Relaxed structures from a DFT study of Ag on S's site in free-standing monolayer 2H-WS2

They can include metastable forms and reference structures, such as a clean host or a free molecule. Learned potentials proposed many of the starting structures, and made any amorphous part.

A slab (AgS71W36, charge -1), relaxed in HSE06:
108
Lattice="18.9535 0 0 -9.4768 16.4142 0 0 0 19" pbc="T T F"
S -0.009 1.829 7.66
S 3.187 1.817 7.653
S 6.324 1.823 7.699
S 9.474 1.824 7.705
S 12.622 1.826 7.693
S 15.76 1.826 7.652
S 1.575 4.546 7.675
S -1.599 4.587 7.652
S 4.736 4.557 7.705
S 7.892 4.561 7.711
S 11.045 4.563 7.706
S 14.197 4.57 7.689
S -3.167 7.305 7.692
S 0 7.293 7.693
S 3.158 7.286 7.705
S 6.314 7.295 7.716
S 9.47 7.299 7.715
S 12.627 7.303 7.706
S -4.74 10.033 7.705
S -1.576 10.031 7.7
S 1.584 10.028 7.706
S 4.741 10.029 7.714
S 7.896 10.035 7.715
S 11.052 10.035 7.711
S -6.315 12.762 7.699
S -3.15 12.76 7.698
S 0.007 12.762 7.702
S 3.164 12.764 7.706
S 6.325 12.772 7.706
S 9.477 12.771 7.705
S -7.878 15.483 7.654
S -4.717 15.49 7.684
S -1.569 15.498 7.698
S 1.581 15.499 7.7
S 4.739 15.504 7.693
S 7.906 15.514 7.675
W 0.068 0.013 9.196
W 15.799 0.029 9.232
W 1.605 2.668 9.194
W 14.207 2.738 9.237
W 17.337 2.755 9.17
W -0.023 5.453 9.231
W 15.788 5.476 9.237
W -6.308 16.409 9.226
W 12.637 0.002 9.252
W 4.735 2.723 9.252
W 7.895 2.733 9.264
W 11.053 2.736 9.261
W 3.147 5.454 9.252
W 6.312 5.467 9.268
W 9.471 5.473 9.269
W 12.627 5.476 9.257
W -4.74 8.209 9.261
W -1.58 8.205 9.252
W 1.577 8.199 9.259
W 4.732 8.202 9.271
W 7.893 8.21 9.273
W 11.052 8.212 9.269
W -6.317 10.946 9.264
W -3.155 10.941 9.259
W 0.003 10.939 9.261
W 3.16 10.942 9.266
W 6.319 10.951 9.271
W 9.477 10.951 9.268
W -7.889 13.689 9.252
W -4.73 13.674 9.251
W -1.573 13.675 9.257
W 1.584 13.678 9.261
W 4.744 13.685 9.259
W 7.905 13.698 9.253
W -3.15 16.409 9.251
W 0.004 16.412 9.26
S 3.136 1.791 10.806
S 6.312 1.815 10.815
S 9.477 1.82 10.819
S 12.644 1.825 10.81
S 15.822 1.84 10.789
S -1.579 4.526 10.788
S 1.543 4.487 10.776
S 4.722 4.546 10.815
S 7.891 4.555 10.825
S 11.055 4.559 10.82
S 14.215 4.559 10.8
S -3.156 7.287 10.81
S -0.005 7.271 10.801
S 3.145 7.275 10.819
S 6.311 7.291 10.828
S 9.474 7.297 10.828
S 12.636 7.296 10.82
S -4.735 10.032 10.819
S -1.577 10.023 10.816
S 1.579 10.023 10.819
S 4.737 10.031 10.826
S 7.897 10.04 10.828
S 11.057 10.039 10.825
S -6.314 12.777 10.814
S -3.154 12.765 10.814
S 0.004 12.764 10.817
S 3.165 12.771 10.82
S 6.328 12.789 10.819
S 9.48 12.788 10.814
S -7.881 15.54 10.805
S -4.737 15.501 10.798
S -1.576 15.499 10.815
S 1.587 15.503 10.816
S 4.756 15.519 10.801
S 7.94 15.57 10.777
Ag -0.052 1.855 11.348

A slab (AgS71W36, charge -2, net moment 1 μB), relaxed in r2SCAN+rVV10:
108
Lattice="19.0199 0 0 -9.5099 16.4717 0 0 0 19" pbc="T T F"
S 0.005 1.836 7.726
S 3.218 1.825 7.695
S 6.358 1.829 7.745
S 15.809 1.814 7.699
S -1.582 4.576 7.718
S 1.601 4.605 7.7
S 4.773 4.584 7.742
S 0 7.32 7.745
S 3.178 7.331 7.745
S 4.731 15.542 7.733
S 7.896 15.542 7.705
S -7.919 15.564 7.72
S -4.746 15.552 7.741
S 9.513 1.829 7.758
S 12.67 1.826 7.75
S 7.936 4.579 7.76
S 11.099 4.576 7.765
S 14.265 4.574 7.756
S -3.17 7.316 7.756
S 6.349 7.329 7.761
S 9.516 7.326 7.77
S 12.682 7.322 7.769
S -4.757 10.066 7.767
S -1.588 10.064 7.758
S 1.583 10.067 7.754
S 4.757 10.068 7.76
S 7.929 10.073 7.767
S 11.096 10.072 7.771
S -6.344 12.816 7.758
S -3.17 12.806 7.758
S -0.005 12.805 7.756
S 3.16 12.803 7.752
S 6.336 12.809 7.753
S 9.51 12.82 7.76
S 1.574 15.549 7.751
S -1.581 15.55 7.752
W 17.385 2.702 9.239
W 1.647 2.76 9.214
W 9.463 16.467 9.248
W 3.177 0.026 9.284
W 4.765 2.738 9.291
W 7.93 2.744 9.319
W 11.095 2.741 9.322
W 14.266 2.727 9.303
W -3.155 5.477 9.303
W 0.017 5.47 9.285
W 3.17 5.495 9.29
W 6.347 5.494 9.314
W 9.516 5.492 9.328
W 12.686 5.486 9.323
W -4.749 8.233 9.327
W -1.581 8.231 9.314
W 1.584 8.235 9.309
W 4.756 8.239 9.32
W 7.929 8.242 9.329
W 11.099 8.24 9.332
W -6.339 10.989 9.328
W -3.169 10.98 9.324
W -0.002 10.976 9.318
W 3.166 10.979 9.319
W 6.338 10.986 9.324
W 9.51 10.994 9.326
W -4.752 13.73 9.314
W -1.587 13.723 9.318
W 1.579 13.721 9.316
W 4.743 13.723 9.309
W 7.914 13.744 9.307
W -7.926 13.752 9.308
W -3.165 16.468 9.308
W -0.002 16.467 9.318
W 3.16 16.462 9.308
W 6.321 16.469 9.283
S 3.14 1.841 10.849
S -1.554 4.505 10.839
S 1.581 4.526 10.84
S -7.956 15.625 10.844
S 6.335 1.826 10.871
S 9.51 1.825 10.882
S 12.687 1.819 10.875
S 15.876 1.804 10.866
S 4.75 4.57 10.854
S 7.925 4.574 10.882
S 11.102 4.571 10.886
S 14.283 4.559 10.867
S -3.155 7.302 10.878
S 0.004 7.294 10.858
S 3.164 7.311 10.871
S 6.339 7.32 10.882
S 9.513 7.323 10.891
S 12.688 7.316 10.889
S -4.752 10.067 10.888
S -1.583 10.058 10.882
S 1.582 10.057 10.879
S 4.752 10.067 10.883
S 7.925 10.077 10.887
S 11.095 10.078 10.89
S -6.346 12.836 10.879
S -3.173 12.814 10.882
S -0.003 12.807 10.88
S 3.165 12.809 10.878
S 6.336 12.826 10.876
S 9.507 12.841 10.871
S -4.766 15.57 10.859
S -1.589 15.555 10.878
S 1.582 15.551 10.877
S 4.752 15.556 10.861
S 7.918 15.605 10.864
Ag 0.027 1.86 11.305

A slab (AgS71W36, charge -2, net moment 3 μB), relaxed in r2SCAN+rVV10:
108
Lattice="19.0199 0 0 -9.5099 16.4717 0 0 0 19" pbc="T T F"
S 0.001 1.832 7.693
S 3.193 1.826 7.684
S 6.345 1.831 7.736
S 9.51 1.831 7.748
S 12.676 1.831 7.736
S 15.828 1.826 7.685
S -1.591 4.593 7.688
S 1.592 4.593 7.688
S 4.759 4.577 7.736
S 7.927 4.576 7.749
S 11.093 4.576 7.749
S 14.261 4.577 7.735
S -3.173 7.325 7.735
S 0 7.325 7.731
S 3.174 7.325 7.735
S 6.341 7.322 7.749
S 12.68 7.322 7.75
S -4.756 10.064 7.749
S -1.585 10.068 7.743
S 1.585 10.068 7.743
S 4.756 10.064 7.749
S -6.339 12.807 7.736
S -3.168 12.809 7.743
S 0 12.81 7.745
S 3.168 12.809 7.742
S 6.339 12.807 7.736
S 9.51 12.806 7.735
S -7.913 15.543 7.692
S 7.913 15.542 7.691
S -4.75 15.551 7.73
S -1.581 15.556 7.742
S 1.582 15.556 7.742
S 4.75 15.551 7.729
S 9.51 7.32 7.754
S 7.925 10.065 7.751
S 11.095 10.065 7.751
W 1.604 2.748 9.212
W 17.418 2.747 9.213
W 9.509 16.464 9.215
W 3.16 0.012 9.266
W 6.338 0 9.295
W 9.51 0 9.305
W 12.683 -0.001 9.295
W 15.861 0.011 9.266
W 4.747 2.738 9.283
W 7.921 2.743 9.306
W 11.1 2.743 9.306
W 14.274 2.738 9.283
W -3.161 5.489 9.282
W 0.001 5.473 9.267
W 3.161 5.489 9.282
W 6.338 5.49 9.304
W 9.51 5.489 9.311
W 12.683 5.489 9.304
W -4.75 8.231 9.306
W -1.588 8.232 9.296
W 1.588 8.232 9.296
W 4.75 8.231 9.306
W 7.924 8.234 9.312
W 11.096 8.234 9.312
W -6.339 10.987 9.307
W -3.169 10.982 9.305
W 0 10.98 9.303
W 3.169 10.982 9.305
W 6.339 10.986 9.307
W 9.51 10.986 9.305
W -7.925 13.733 9.285
W -4.757 13.725 9.296
W -1.585 13.726 9.303
W 1.585 13.726 9.303
W 4.757 13.725 9.296
W 7.925 13.733 9.285
S 3.124 1.829 10.832
S 15.897 1.829 10.831
S -1.559 4.529 10.827
S 1.56 4.529 10.828
S 4.74 4.567 10.847
S 14.28 4.567 10.848
S 0 7.298 10.84
S -7.949 15.602 10.826
S -4.773 15.565 10.841
S 4.773 15.565 10.841
S 7.949 15.601 10.827
S 6.323 1.828 10.856
S 9.51 1.829 10.865
S 12.697 1.828 10.856
S 7.921 4.572 10.867
S 11.1 4.573 10.867
S -3.161 7.306 10.858
S 3.161 7.306 10.858
S 6.334 7.318 10.867
S 9.51 7.319 10.871
S 12.686 7.318 10.867
S -4.753 10.065 10.865
S -1.583 10.06 10.862
S 1.583 10.06 10.862
S 4.753 10.065 10.865
S 7.926 10.072 10.867
S 11.095 10.072 10.867
S -6.346 12.826 10.858
S -3.174 12.815 10.862
S 0 12.81 10.863
S 3.175 12.815 10.862
S 6.347 12.826 10.858
S 9.51 12.828 10.851
S -1.589 15.558 10.861
S 1.59 15.558 10.861
Ag 0.001 1.836 11.316

A slab (AgS71W36, charge +1), relaxed in rev-vdW-DF2:
108
Lattice="19.0394 0 0 -9.5197 16.4886 0 0 0 19" pbc="T T F"
S 0 1.832 7.63
S 3.172 1.849 7.656
S 6.345 1.838 7.697
S 9.519 1.836 7.704
S 12.694 1.839 7.697
S 15.868 1.85 7.657
S -1.602 4.571 7.657
S 1.6 4.57 7.656
S 4.764 4.583 7.697
S 7.934 4.582 7.706
S 11.105 4.582 7.706
S 14.275 4.583 7.697
S -3.179 7.325 7.697
S 0 7.326 7.689
S 3.178 7.324 7.697
S 6.348 7.328 7.706
S 9.519 7.328 7.709
S 12.69 7.328 7.706
S -4.764 10.074 7.705
S -1.589 10.075 7.698
S 1.589 10.075 7.698
S 4.763 10.074 7.704
S 7.934 10.074 7.706
S 11.105 10.074 7.706
S -6.353 12.821 7.698
S -3.176 12.823 7.698
S 0 12.824 7.699
S 3.176 12.823 7.698
S 6.352 12.822 7.697
S 9.519 12.819 7.697
S -7.949 15.565 7.657
S -4.762 15.573 7.689
S -1.587 15.575 7.698
S 1.587 15.575 7.698
S 4.762 15.574 7.689
S 7.949 15.565 7.656
W 0 0.025 9.205
W 3.146 0.015 9.24
W 15.893 0.016 9.24
W -1.565 2.736 9.205
W 1.565 2.735 9.205
W -0.001 5.465 9.24
W 6.34 0.004 9.269
W 9.52 0.002 9.275
W 12.699 0.005 9.269
W 4.748 2.749 9.268
W 7.929 2.749 9.28
W 11.11 2.749 9.279
W 14.29 2.75 9.267
W 3.168 5.485 9.268
W 6.346 5.496 9.281
W 9.519 5.496 9.284
W 12.693 5.496 9.281
W 15.87 5.486 9.268
W -1.588 8.237 9.269
W 1.587 8.236 9.269
W 4.759 8.24 9.28
W 7.933 8.244 9.284
W 11.106 8.244 9.285
W 14.279 8.241 9.28
W -3.175 10.991 9.276
W 0 10.989 9.273
W 3.175 10.992 9.276
W 6.349 10.994 9.28
W 9.519 10.992 9.281
W 12.69 10.994 9.28
W -4.768 13.743 9.269
W -1.589 13.742 9.273
W 1.59 13.742 9.273
W 4.767 13.743 9.269
W 7.94 13.749 9.268
W 11.099 13.749 9.268
S 3.121 1.828 10.816
S 6.333 1.831 10.848
S 12.706 1.832 10.847
S 15.919 1.828 10.815
S -1.558 4.537 10.815
S 1.557 4.536 10.815
S 4.753 4.576 10.849
S 14.286 4.577 10.849
S -3.167 7.317 10.848
S 0 7.301 10.83
S 3.166 7.317 10.848
S -1.586 10.07 10.847
S 1.585 10.07 10.847
S -6.353 12.836 10.848
S -3.179 12.829 10.847
S 0 12.825 10.847
S 3.179 12.829 10.847
S 6.353 12.836 10.848
S 9.519 12.832 10.849
S -7.956 15.62 10.816
S -4.784 15.586 10.83
S -1.593 15.575 10.847
S 1.593 15.575 10.847
S 4.784 15.586 10.83
S 7.956 15.62 10.815
S 9.52 1.832 10.853
S 7.93 4.578 10.858
S 11.108 4.578 10.858
S 6.343 7.327 10.858
S 9.519 7.328 10.861
S 12.695 7.327 10.859
S -4.76 10.077 10.854
S 4.759 10.076 10.853
S 7.932 10.079 10.858
S 11.106 10.079 10.859
Ag 0.004 1.832 11.37

A slab (AgS71W36, net moment 1 μB), relaxed in rev-vdW-DF2:
108
Lattice="19.0394 0 0 -9.5197 16.4886 0 0 0 19" pbc="T T F"
S 3.205 1.833 7.645
S 0.004 1.841 7.655
S 6.36 1.833 7.695
S 9.522 1.833 7.707
S 12.687 1.834 7.703
S 15.846 1.836 7.66
S -1.594 4.564 7.678
S 1.6 4.593 7.655
S 4.774 4.588 7.692
S 7.942 4.585 7.708
S 11.108 4.584 7.714
S 14.277 4.582 7.709
S -3.176 7.321 7.713
S -0.002 7.32 7.703
S 3.18 7.333 7.7
S 6.354 7.336 7.712
S 9.524 7.335 7.72
S 12.693 7.331 7.721
S -4.765 10.076 7.722
S -1.591 10.071 7.714
S 1.586 10.073 7.709
S 4.764 10.079 7.714
S 7.937 10.083 7.72
S 11.106 10.082 7.724
S -6.357 12.83 7.716
S -3.178 12.82 7.712
S -0.004 12.819 7.709
S 3.171 12.819 7.707
S 6.352 12.826 7.711
S 9.52 12.831 7.718
S -7.956 15.582 7.687
S -4.76 15.569 7.698
S -1.586 15.568 7.704
S 1.581 15.569 7.703
S 4.749 15.565 7.693
S 7.942 15.571 7.677
W 19.005 0.047 9.24
W 1.623 2.741 9.186
W 17.434 2.691 9.218
W 3.163 0.023 9.251
W 6.346 0.003 9.273
W 12.69 -0.001 9.275
W 15.867 0.008 9.253
W 4.765 2.748 9.258
W 7.935 2.749 9.281
W 11.107 2.747 9.285
W 14.281 2.741 9.274
W 0.008 5.463 9.254
W 3.176 5.492 9.26
W 6.352 5.499 9.28
W 9.523 5.498 9.29
W 12.694 5.494 9.291
W 15.872 5.48 9.278
W -4.757 8.24 9.295
W -1.586 8.233 9.284
W 1.588 8.236 9.278
W 4.761 8.244 9.285
W 7.935 8.249 9.294
W 11.108 8.248 9.298
W -6.349 11.001 9.297
W -3.174 10.99 9.292
W -0.001 10.986 9.286
W 3.172 10.99 9.285
W 6.348 10.998 9.291
W 9.519 11.001 9.297
W -4.765 13.745 9.283
W -1.59 13.739 9.283
W 1.585 13.738 9.281
W 4.759 13.741 9.279
W -7.942 13.761 9.287
W 7.933 13.757 9.285
W -0.002 16.487 9.281
S 3.147 1.838 10.824
S 6.339 1.834 10.847
S 15.888 1.811 10.842
S -1.559 4.511 10.82
S 1.58 4.528 10.816
S 4.758 4.576 10.841
S 0.004 7.295 10.842
S -7.96 15.64 10.829
S -4.776 15.589 10.84
S 4.765 15.579 10.842
S 7.93 15.624 10.843
S 9.519 1.83 10.857
S 12.698 1.827 10.854
S 7.932 4.579 10.859
S 11.108 4.576 10.865
S 14.287 4.57 10.856
S -3.163 7.309 10.862
S 3.17 7.313 10.851
S 6.345 7.327 10.862
S 9.52 7.329 10.869
S 12.696 7.325 10.87
S -4.759 10.077 10.869
S -1.585 10.067 10.862
S 1.585 10.066 10.858
S 4.758 10.076 10.862
S 7.932 10.083 10.87
S 11.106 10.084 10.873
S -6.353 12.845 10.865
S -3.177 12.829 10.861
S -0.002 12.822 10.858
S 3.173 12.825 10.857
S 6.346 12.838 10.86
S 9.517 12.843 10.866
S -1.593 15.575 10.854
S 1.587 15.572 10.854
Ag 0.023 1.867 11.355

A slab (AgS71W36, charge -1, net moment 2 μB), relaxed in rev-vdW-DF2:
108
Lattice="19.0394 0 0 -9.5197 16.4886 0 0 0 19" pbc="T T F"
S 0 1.832 7.69
S 3.189 1.831 7.671
S 6.35 1.833 7.708
S 9.519 1.833 7.717
S 12.689 1.833 7.708
S 15.852 1.831 7.672
S -1.593 4.594 7.671
S 1.592 4.594 7.671
S 4.763 4.582 7.709
S 7.934 4.58 7.719
S 11.105 4.58 7.718
S 14.276 4.582 7.708
S -3.176 7.332 7.708
S 0 7.332 7.703
S 3.175 7.331 7.708
S 6.347 7.329 7.719
S 9.52 7.328 7.722
S 12.692 7.329 7.718
S -4.761 10.076 7.717
S -1.587 10.079 7.711
S 1.587 10.079 7.711
S 4.76 10.076 7.717
S 7.933 10.075 7.718
S 11.107 10.075 7.718
S -6.345 12.821 7.708
S -3.171 12.823 7.711
S 0 12.825 7.712
S 3.171 12.823 7.711
S 6.345 12.821 7.708
S 9.52 12.821 7.709
S -7.924 15.561 7.672
S -4.757 15.571 7.703
S -1.584 15.572 7.711
S 1.584 15.572 7.711
S 4.757 15.571 7.703
S 7.924 15.559 7.671
W 1.603 2.756 9.222
W 17.438 2.757 9.222
W 9.518 16.471 9.222
W 3.163 0.008 9.261
W 6.347 -0.001 9.282
W 12.693 -0.001 9.281
W 15.878 0.006 9.261
W 4.755 2.743 9.274
W 7.931 2.746 9.291
W 11.108 2.746 9.29
W 14.285 2.743 9.273
W -3.166 5.495 9.273
W -0.001 5.483 9.261
W 3.165 5.495 9.274
W 6.344 5.495 9.29
W 9.519 5.495 9.295
W 12.695 5.495 9.289
W -4.757 8.244 9.29
W -1.586 8.245 9.281
W 1.586 8.246 9.281
W 4.757 8.244 9.291
W 7.932 8.245 9.295
W 11.107 8.245 9.295
W -6.346 10.995 9.291
W -3.172 10.993 9.288
W 0 10.993 9.286
W 3.172 10.994 9.288
W 6.346 10.995 9.29
W 9.52 10.995 9.289
W -7.93 13.748 9.274
W -4.759 13.74 9.282
W -1.587 13.741 9.287
W 1.587 13.741 9.286
W 4.759 13.741 9.281
W 7.931 13.747 9.274
W 0 16.487 9.289
S 3.134 1.83 10.84
S 15.906 1.829 10.839
S -1.565 4.548 10.84
S 1.564 4.547 10.839
S 0 7.313 10.845
S -7.951 15.609 10.839
S -4.773 15.58 10.845
S 4.774 15.58 10.845
S 7.95 15.607 10.84
S 6.335 1.829 10.859
S 9.52 1.83 10.864
S 12.705 1.829 10.858
S 4.748 4.574 10.852
S 7.929 4.577 10.867
S 11.11 4.577 10.866
S 14.291 4.574 10.851
S -3.165 7.32 10.858
S 3.164 7.32 10.858
S 6.342 7.326 10.867
S 9.52 7.328 10.869
S 12.697 7.326 10.866
S -4.758 10.078 10.864
S -1.585 10.074 10.861
S 1.585 10.074 10.861
S 4.758 10.078 10.864
S 7.933 10.081 10.866
S 11.106 10.081 10.867
S -6.349 12.836 10.859
S -3.175 12.827 10.862
S 0 12.825 10.861
S 3.176 12.828 10.861
S 6.349 12.836 10.858
S 9.52 12.838 10.852
S -1.59 15.573 10.862
S 1.59 15.573 10.861
Ag 0.003 1.833 11.329
